Relaxed point defects in LuSc2NaIn2Se6 (Cmcm)

Each is one defect in a periodic cell, named by the atoms that it adds and removes. Nearby atoms may have rearranged, and its site needn't be the most stable one. Unless it was free, the lattice is the bulk crystal's, which may come from another functional.

Lu in place of one In atom (In31Lu17Na16Sc32Se96, charge +2), relaxed in r2SCAN+rVV10:
192
Lattice="-11.7864 -13.6615 0 11.7864 -13.6615 0 -11.7864 0 14.9215" pbc="T T T"
Sc -2.001 -23.908 0.004
Lu 5.891 -17.07 -0.001
Sc -3.912 -13.669 0.001
Sc -1.99 -3.413 -0.001
Sc 1.953 -23.907 0.073
Lu -0.005 -20.491 0.077
Sc 3.898 -20.482 0.069
Sc -7.875 -13.695 0.063
Lu -5.901 -10.247 0.089
Sc -3.897 -6.817 0.057
Se -5.908 -21.555 1.541
Se -7.896 -18.265 1.536
Se -3.907 -18.258 1.534
Se -1.989 -14.85 1.531
Se 1.981 -14.835 1.534
Se 5.886 -14.713 1.531
Se 3.891 -11.431 1.538
Se 7.868 -11.438 1.533
Se -0.003 -11.311 1.536
Se 1.987 -8.014 1.538
Se -0.011 -4.482 1.543
Se -2.005 -1.185 1.539
Se -0.038 -24.984 1.564
Se -2.019 -21.677 1.569
Se 3.899 -18.23 1.562
Se -0.017 -18.115 1.556
Se -9.816 -14.856 1.557
Se -5.892 -14.74 1.568
Se -3.88 -11.45 1.568
Se -1.983 -8.015 1.555
Se -3.914 -4.594 1.568
Se 2.037 -21.711 1.783
Se -7.89 -11.301 1.806
Se -6.024 -7.953 1.804
In -4.03 -22.795 3.727
Na -0.17 -22.792 3.737
Na -5.907 -19.346 3.725
In -1.952 -19.342 3.726
In 1.885 -19.189 3.727
Na -11.819 -15.956 3.735
In -7.826 -15.979 3.729
In -3.942 -15.972 3.729
Na -0.01 -15.896 3.728
In 3.966 -15.892 3.727
In -13.76 -12.558 3.73
In -10.02 -12.635 3.728
Na -5.79 -12.62 3.731
In -1.872 -12.559 3.729
In 1.918 -12.529 3.728
Na 5.877 -12.502 3.724
In -3.82 -9.19 3.729
Lu -7.862 -9.106 3.735
Na 0.038 -9.115 3.73
In 3.965 -9.12 3.728
In -1.907 -5.694 3.729
In 1.912 -5.706 3.728
Na -5.868 -5.538 3.726
In -3.987 -2.25 3.728
Se -7.895 -11.303 5.655
Se -9.75 -8.05 5.681
Se -6.015 -7.952 5.658
Se -3.914 -25.097 5.926
Se -2.025 -21.674 5.891
Se -5.907 -21.552 5.917
Se -7.901 -18.262 5.925
Se -3.906 -18.255 5.924
Se -11.797 -18.143 5.92
Se -0.015 -18.11 5.9
Se -9.81 -14.854 5.904
Se -13.794 -14.844 5.923
Se -1.993 -14.848 5.929
Se 1.986 -14.834 5.924
Se -5.893 -14.737 5.894
Se 5.887 -14.71 5.926
Se -3.876 -11.449 5.894
Se 3.888 -11.428 5.923
Se -11.822 -11.319 5.897
Se -0.002 -11.31 5.922
Se -1.987 -8.013 5.904
Se 1.991 -8.012 5.921
Se -7.891 -4.568 5.898
Se -3.91 -4.592 5.892
Lu -0.01 -20.483 7.381
Sc -7.877 -13.692 7.399
Sc -9.833 -10.245 7.391
Lu -5.903 -10.243 7.37
Sc -7.886 -6.819 7.39
Sc -3.896 -6.817 7.403
Lu -5.907 -23.905 7.468
Lu -11.779 -20.496 7.467
Sc -7.883 -20.492 7.472
Sc -3.929 -20.493 7.464
Sc -13.777 -17.072 7.46
Sc -9.822 -17.087 7.468
Lu -5.899 -17.085 7.466
Sc -1.992 -17.072 7.477
Sc 1.975 -17.066 7.462
Sc -15.706 -13.661 7.483
Lu -11.802 -13.662 7.462
Sc -3.909 -13.669 7.46
Lu -0.003 -13.662 7.476
Sc 3.901 -13.655 7.476
Sc -1.981 -10.253 7.463
Sc -13.789 -10.245 7.456
Sc 1.976 -10.244 7.472
Lu -5.897 -3.404 7.458
Se -5.935 -12.563 8.922
Se -9.752 -12.45 8.911
Se -11.757 -9.154 8.932
Se -7.908 -9.065 8.895
Se -3.956 -9.047 8.932
Se -5.911 -5.819 8.924
Se -9.785 -5.694 8.932
Se -7.894 -22.722 9.025
Se -3.905 -22.724 9.014
Se -5.903 -19.427 9.023
Se -13.818 -19.337 8.981
Se -9.808 -19.311 9.034
Se -1.968 -19.336 8.99
Se -11.802 -16.017 9.012
Se 0.001 -16.023 9.028
Se -15.693 -15.906 9.019
Se -7.898 -15.867 8.991
Se -3.914 -15.898 9.026
Se -17.69 -12.598 9.038
Se -13.777 -12.466 9.027
Se -2.008 -12.478 9.015
Se 1.984 -12.473 9.031
Se -0.011 -9.181 9.029
Se -7.895 -2.241 9.021
In -7.821 -25.018 11.206
In -13.728 -21.631 11.189
In -9.861 -21.635 11.212
Na -5.931 -21.64 11.214
In -15.771 -18.224 11.191
Na -11.8 -18.233 11.189
In -7.817 -18.219 11.201
In -3.99 -18.225 11.193
Na -17.692 -14.791 11.205
In -13.71 -14.788 11.191
In -9.877 -14.774 11.191
Na -5.9 -14.802 11.167
In -1.923 -14.788 11.195
In 1.91 -14.777 11.195
In -15.782 -11.355 11.202
Na -11.783 -11.373 11.174
In -7.822 -11.359 11.182
In -3.991 -11.36 11.184
Na 0.006 -11.387 11.212
In -13.732 -7.966 11.196
In -9.86 -7.971 11.175
Na -5.913 -7.989 11.163
Na -11.801 -4.571 11.179
In -7.819 -4.568 11.181
Se -5.904 -12.599 13.341
Se -9.808 -12.471 13.35
Se -9.814 -5.648 13.346
Se -11.757 -22.818 13.448
Se -9.785 -19.356 13.445
Se -13.747 -19.336 13.392
Se -11.783 -16.024 13.35
Se -19.681 -15.867 13.393
Se -15.707 -15.895 13.355
Se -7.892 -15.901 13.359
Se -3.911 -15.907 13.36
Se -13.793 -12.477 13.364
Se -1.987 -12.466 13.354
Se -11.797 -9.179 13.353
Se -7.89 -9.06 13.354
Se -3.91 -9.064 13.367
Se -15.746 -9.043 13.448
Se -5.902 -5.766 13.356
Se -13.817 -5.675 13.399
Se -11.802 -2.358 13.369
Se -9.756 -26.111 13.472
Se -7.903 -22.727 13.488
Se -5.914 -19.484 13.456
Se -17.723 -12.565 13.459
Sc -15.715 -20.495 14.917
Lu -17.686 -17.089 14.915
Sc -13.777 -17.071 14.901
Sc -9.813 -17.067 14.919
Lu -11.792 -13.663 14.902
Sc -7.886 -13.656 14.904
Sc -3.921 -13.663 14.898
Lu -0.018 -13.667 14.918
Sc -13.769 -10.254 14.917
Sc -9.811 -10.245 14.909
Lu -5.909 -10.248 14.912
Lu -11.781 -6.834 14.914
Sc -7.883 -6.832 14.908
Sc -9.823 -3.428 14.915

Sc in place of one In atom (In31Lu16Na16Sc33Se96, charge +2), relaxed in r2SCAN+rVV10:
192
Lattice="-11.7864 -13.6615 0 11.7864 -13.6615 0 -11.7864 0 14.9215" pbc="T T T"
Sc -1.984 -23.909 0.002
Lu 5.901 -17.074 0.001
Sc -3.897 -13.668 0
Sc 1.979 -23.906 0.092
Lu 0.011 -20.489 0.086
Sc 3.918 -20.495 0.098
Sc -7.856 -13.693 0.061
Lu -5.892 -10.249 0.115
Sc -3.867 -6.82 0.054
Se -5.888 -21.556 1.54
Se -7.878 -18.268 1.535
Se -3.893 -18.259 1.531
Se -1.972 -14.852 1.526
Se 1.997 -14.835 1.53
Se 5.904 -14.715 1.528
Se 3.913 -11.432 1.534
Se 7.883 -11.44 1.529
Se 0.017 -11.313 1.534
Se 2.005 -8.017 1.535
Se 0.012 -4.486 1.539
Se -1.985 -1.189 1.536
Se -0.024 -24.986 1.564
Se -2.003 -21.68 1.57
Se 3.917 -18.229 1.571
Se 0.001 -18.111 1.554
Se -9.793 -14.861 1.551
Se -5.878 -14.735 1.573
Se -3.858 -11.452 1.569
Se -1.96 -8.018 1.55
Se -3.896 -4.598 1.567
Se 2.062 -21.716 1.807
Se -7.883 -11.274 1.84
Se -6.035 -7.985 1.845
In -4.004 -22.8 3.725
Na -0.134 -22.796 3.723
Na -5.883 -19.348 3.735
In -1.927 -19.346 3.724
In 1.905 -19.205 3.723
Na -11.792 -15.955 3.733
In -7.811 -15.98 3.728
In -3.928 -15.969 3.725
Na 0.006 -15.903 3.731
In 3.983 -15.896 3.725
In -13.741 -12.561 3.726
In -9.991 -12.63 3.719
Na -5.79 -12.591 3.734
In -1.859 -12.557 3.727
In 1.937 -12.531 3.726
Na 5.897 -12.515 3.732
In -3.81 -9.183 3.722
Na 0.049 -9.115 3.732
In 3.989 -9.124 3.727
In -1.885 -5.703 3.726
In 1.936 -5.711 3.727
Na -5.859 -5.574 3.731
In -3.97 -2.254 3.726
Sc -7.848 -9.097 3.751
Se -7.884 -11.265 5.608
Se -9.721 -8.056 5.649
Se -6.027 -7.982 5.618
Se -3.899 -25.102 5.926
Se -2.006 -21.679 5.884
Se -5.887 -21.558 5.917
Se -7.882 -18.268 5.924
Se -3.888 -18.258 5.925
Se -11.773 -18.148 5.918
Se 0.002 -18.112 5.903
Se -9.788 -14.86 5.906
Se -1.976 -14.85 5.93
Se -13.777 -14.848 5.923
Se 2.002 -14.835 5.924
Se -5.879 -14.736 5.888
Se 5.906 -14.715 5.925
Se -3.857 -11.451 5.885
Se 3.908 -11.43 5.926
Se -11.809 -11.325 5.889
Se 0.018 -11.311 5.922
Se -1.967 -8.014 5.907
Se 2.008 -8.016 5.921
Se -7.873 -4.565 5.888
Se -3.892 -4.598 5.889
Lu -5.895 -10.247 7.343
Lu 0.007 -20.49 7.371
Sc -7.858 -13.704 7.403
Sc -9.812 -10.246 7.366
Sc -7.869 -6.827 7.363
Sc -3.867 -6.82 7.407
Lu -5.886 -23.913 7.472
Lu -11.764 -20.502 7.472
Sc -7.863 -20.499 7.47
Sc -3.907 -20.501 7.461
Sc -13.755 -17.078 7.459
Sc -9.803 -17.092 7.467
Lu -5.884 -17.088 7.463
Sc -1.972 -17.076 7.477
Sc 1.995 -17.071 7.459
Sc -15.691 -13.666 7.484
Lu -11.782 -13.667 7.461
Sc -3.897 -13.667 7.456
Lu 0.014 -13.662 7.482
Sc 3.922 -13.66 7.476
Sc -1.967 -10.256 7.458
Sc -13.77 -10.249 7.45
Sc 1.995 -10.247 7.474
Lu -5.882 -3.412 7.457
Se -5.922 -12.557 8.91
Se -9.73 -12.452 8.9
Se -11.737 -9.157 8.92
Se -7.887 -9.068 8.875
Se -3.946 -9.056 8.92
Se -5.893 -5.829 8.911
Se -9.767 -5.703 8.922
Se -7.872 -22.727 9.026
Se -3.886 -22.73 9.012
Se -5.883 -19.435 9.02
Se -13.802 -19.342 8.985
Se -9.785 -19.317 9.035
Se -1.943 -19.346 8.989
Se -11.78 -16.024 9.014
Se 0.022 -16.028 9.031
Se -15.676 -15.914 9.017
Se -7.879 -15.871 8.995
Se -3.899 -15.901 9.025
Se -17.674 -12.6 9.04
Se -13.76 -12.468 9.027
Se -1.995 -12.478 9.014
Se 2.008 -12.475 9.031
Se 0.007 -9.187 9.029
Se -7.877 -2.245 9.022
In -7.803 -25.018 11.216
Na -5.894 -21.657 11.235
In -13.711 -21.639 11.193
In -9.837 -21.644 11.222
In -15.749 -18.231 11.192
Na -11.77 -18.238 11.201
In -7.793 -18.233 11.219
In -3.975 -18.23 11.191
Na -17.68 -14.791 11.202
In -13.693 -14.791 11.188
In -9.858 -14.773 11.191
Na -5.883 -14.785 11.172
In -1.905 -14.791 11.193
In 1.929 -14.775 11.192
In -15.767 -11.359 11.209
Na -11.757 -11.378 11.157
In -7.804 -11.356 11.169
In -3.978 -11.357 11.172
Na 0.022 -11.392 11.213
In -13.715 -7.978 11.193
In -9.839 -7.979 11.163
Na -5.902 -7.992 11.155
Na -11.782 -4.581 11.186
In -7.796 -4.575 11.165
Se -11.761 -16.027 13.347
Se -5.886 -12.597 13.339
Se -9.785 -12.471 13.344
Se -1.97 -12.466 13.349
Se -11.773 -9.184 13.349
Se -9.789 -5.651 13.342
Se -13.725 -19.343 13.39
Se -19.664 -15.866 13.388
Se -15.691 -15.898 13.354
Se -7.873 -15.904 13.356
Se -3.895 -15.911 13.36
Se -13.778 -12.476 13.361
Se -7.87 -9.062 13.352
Se -3.894 -9.064 13.365
Se -5.881 -5.767 13.358
Se -13.801 -5.678 13.394
Se -11.779 -2.36 13.364
Se -9.733 -26.109 13.474
Se -11.737 -22.817 13.457
Se -7.88 -22.73 13.5
Se -5.894 -19.494 13.471
Se -9.764 -19.364 13.456
Se -17.706 -12.557 13.467
Se -15.734 -9.054 13.459
Sc -15.693 -20.498 14.916
Lu -17.674 -17.083 14.919
Sc -13.758 -17.076 14.898
Sc -9.791 -17.072 14.92
Lu -11.776 -13.662 14.893
Sc -7.867 -13.658 14.9
Sc -3.903 -13.664 14.895
Sc -13.75 -10.255 14.916
Sc -9.791 -10.248 14.907
Lu -5.888 -10.248 14.909
Lu -11.762 -6.837 14.906
Sc -7.861 -6.834 14.908
Sc -13.754 -3.415 14.918
Sc -9.803 -3.429 14.912
Lu -11.779 -0.002 14.916

One Na vacancy (In32Lu16Na15Sc32Se96, charge -1), relaxed in r2SCAN+rVV10:
191
Lattice="-11.7864 -13.6615 0 11.7864 -13.6615 0 -11.7864 0 14.9215" pbc="T T T"
Lu -5.894 -17.076 0.006
Sc -1.98 -17.079 0.004
Sc 1.979 -17.08 0.005
Lu 5.89 -17.079 0.004
Sc -7.875 -13.66 0.003
Sc -3.915 -13.664 0.005
Lu 0.001 -13.665 0.003
Sc 3.914 -13.667 0.004
Sc 7.879 -13.664 0.004
Lu -5.894 -10.247 0.004
Sc -1.98 -10.246 0.001
Sc 1.982 -10.246 0.004
Lu 5.897 -10.241 0.001
Sc -3.914 -6.83 0.004
Lu 0.001 -6.829 0.005
Sc 3.916 -6.831 0.002
Sc -1.985 -3.413 0.004
Sc 1.986 -3.414 0.006
Se 0 -24.973 1.496
Se -2.009 -21.669 1.489
Se 2.01 -21.669 1.488
Se -3.899 -18.267 1.544
Se 3.896 -18.268 1.546
Se -9.804 -14.835 1.544
Se -7.894 -11.425 1.546
Se -3.903 -11.429 1.549
Se 3.909 -11.431 1.549
Se 7.892 -11.425 1.544
Se -1.989 -8.016 1.549
Se 1.99 -8.015 1.55
Se -5.9 -7.894 1.546
Se -1.982 -1.177 1.547
Se -5.89 -21.554 1.551
Se -7.877 -18.262 1.553
Se -0.002 -18.151 1.55
Se -1.99 -14.845 1.552
Se 1.989 -14.846 1.552
Se -5.895 -14.723 1.555
Se 5.894 -14.724 1.553
Se -0.001 -11.31 1.551
Se -3.908 -4.598 1.551
Se -0.001 -4.472 1.552
In -3.854 -22.762 3.729
In -1.876 -19.481 3.728
In 1.877 -19.483 3.73
Na -5.872 -19.354 3.734
In -3.971 -15.967 3.73
Na 0.001 -15.956 3.728
In 3.974 -15.964 3.728
Na -11.785 -15.901 3.73
In -7.822 -15.932 3.729
Na -5.914 -12.5 3.724
In -1.921 -12.535 3.73
In 1.924 -12.536 3.729
Na 5.918 -12.501 3.736
In -13.626 -12.429 3.726
In -9.94 -12.43 3.735
In -7.927 -9.1 3.726
In -3.992 -9.109 3.728
Na 0.002 -9.105 3.73
In 3.995 -9.108 3.73
Na -5.912 -5.692 3.725
In -1.921 -5.699 3.727
In 1.925 -5.699 3.727
In -3.96 -2.27 3.73
Se -3.889 -25.086 5.916
Se -5.886 -21.554 5.914
Se -7.884 -18.256 5.91
Se -3.893 -18.267 5.915
Se -11.785 -18.133 5.906
Se 0.001 -18.149 5.909
Se -13.772 -14.832 5.917
Se -9.8 -14.836 5.917
Se -1.994 -14.842 5.909
Se 1.993 -14.846 5.909
Se -5.894 -14.722 5.909
Se 5.896 -14.721 5.904
Se -7.895 -11.419 5.915
Se -3.904 -11.428 5.911
Se 3.901 -11.426 5.91
Se 0.002 -11.309 5.91
Se -1.989 -8.012 5.911
Se 1.99 -8.014 5.912
Se -5.895 -7.892 5.91
Se -7.888 -4.602 5.918
Se -3.906 -4.601 5.907
Se -2.013 -21.661 5.973
Se -11.784 -11.31 5.966
Se -9.776 -8.006 5.972
Lu -5.891 -23.909 7.459
Lu -11.786 -20.488 7.463
Sc -7.871 -20.491 7.458
Sc -3.914 -20.49 7.484
Sc -13.773 -17.076 7.456
Sc -9.803 -17.076 7.459
Lu -5.89 -17.081 7.456
Sc -1.981 -17.079 7.455
Sc 1.979 -17.081 7.46
Sc -15.696 -13.663 7.46
Lu -11.785 -13.654 7.479
Sc -7.879 -13.658 7.457
Sc -3.913 -13.664 7.459
Lu 0 -13.665 7.459
Sc 3.916 -13.663 7.455
Sc -13.76 -10.241 7.469
Sc -9.81 -10.243 7.473
Lu -5.896 -10.242 7.46
Sc -1.982 -10.247 7.458
Sc 1.983 -10.248 7.462
Lu -11.785 -6.832 7.471
Sc -7.872 -6.835 7.479
Sc -3.912 -6.833 7.461
Lu -5.887 -3.411 7.458
Se -7.887 -22.726 9.005
Se -3.911 -22.732 9.031
Se -5.908 -19.423 9.025
Se -13.779 -19.31 9.007
Se -9.792 -19.312 9.006
Se -1.99 -19.299 9.024
Se -11.789 -16.028 9.016
Se -0.002 -16.016 9.009
Se -15.682 -15.894 9.01
Se -7.883 -15.893 9.007
Se -3.902 -15.897 9.007
Se -17.68 -12.603 9.008
Se -5.895 -12.601 9.007
Se -13.789 -12.483 9.027
Se -9.783 -12.485 9.028
Se -1.992 -12.481 9.007
Se 1.995 -12.486 9.006
Se -11.786 -9.184 9.034
Se -0.001 -9.185 9.008
Se -7.874 -9.068 9.033
Se -3.897 -9.069 9.005
Se -5.882 -5.76 9.019
Se -9.792 -5.643 9.024
Se -7.883 -2.233 9.004
In -7.806 -25.04 11.196
In -13.711 -21.619 11.193
In -9.865 -21.618 11.193
Na -5.892 -21.639 11.193
In -15.757 -18.201 11.192
Na -11.789 -18.233 11.189
In -7.819 -18.203 11.193
In -3.97 -18.202 11.195
Na -17.677 -14.811 11.192
In -13.709 -14.797 11.192
In -9.867 -14.796 11.191
Na -5.891 -14.809 11.193
In -1.922 -14.797 11.198
In 1.921 -14.799 11.196
In -15.768 -11.378 11.192
Na -11.783 -11.397 11.196
In -7.805 -11.376 11.194
In -3.983 -11.376 11.196
Na 0.002 -11.399 11.189
In -13.71 -7.956 11.193
In -9.862 -7.958 11.193
Na -5.89 -7.975 11.194
Na -11.782 -4.57 11.193
In -7.818 -4.539 11.195
Se -9.786 -26.146 13.358
Se -11.786 -22.845 13.35
Se -7.871 -22.73 13.354
Se -5.88 -19.422 13.363
Se -13.773 -19.3 13.362
Se -9.801 -19.299 13.361
Se -11.786 -16.015 13.375
Se -19.668 -15.891 13.377
Se -15.694 -15.894 13.378
Se -7.882 -15.896 13.377
Se -3.905 -15.893 13.376
Se -17.678 -12.602 13.377
Se -5.89 -12.601 13.382
Se -13.776 -12.482 13.379
Se -9.795 -12.48 13.379
Se -2 -12.483 13.356
Se -11.783 -9.183 13.375
Se -15.688 -9.064 13.38
Se -7.886 -9.065 13.381
Se -3.911 -9.067 13.353
Se -5.904 -5.759 13.363
Se -13.774 -5.647 13.379
Se -9.797 -5.648 13.378
Se -11.784 -2.366 13.37
Sc -13.759 -23.906 14.912
Sc -9.813 -23.905 14.913
Sc -15.701 -20.494 14.904
Lu -11.787 -20.498 14.914
Sc -7.874 -20.493 14.901
Lu -0.002 -13.653 14.905
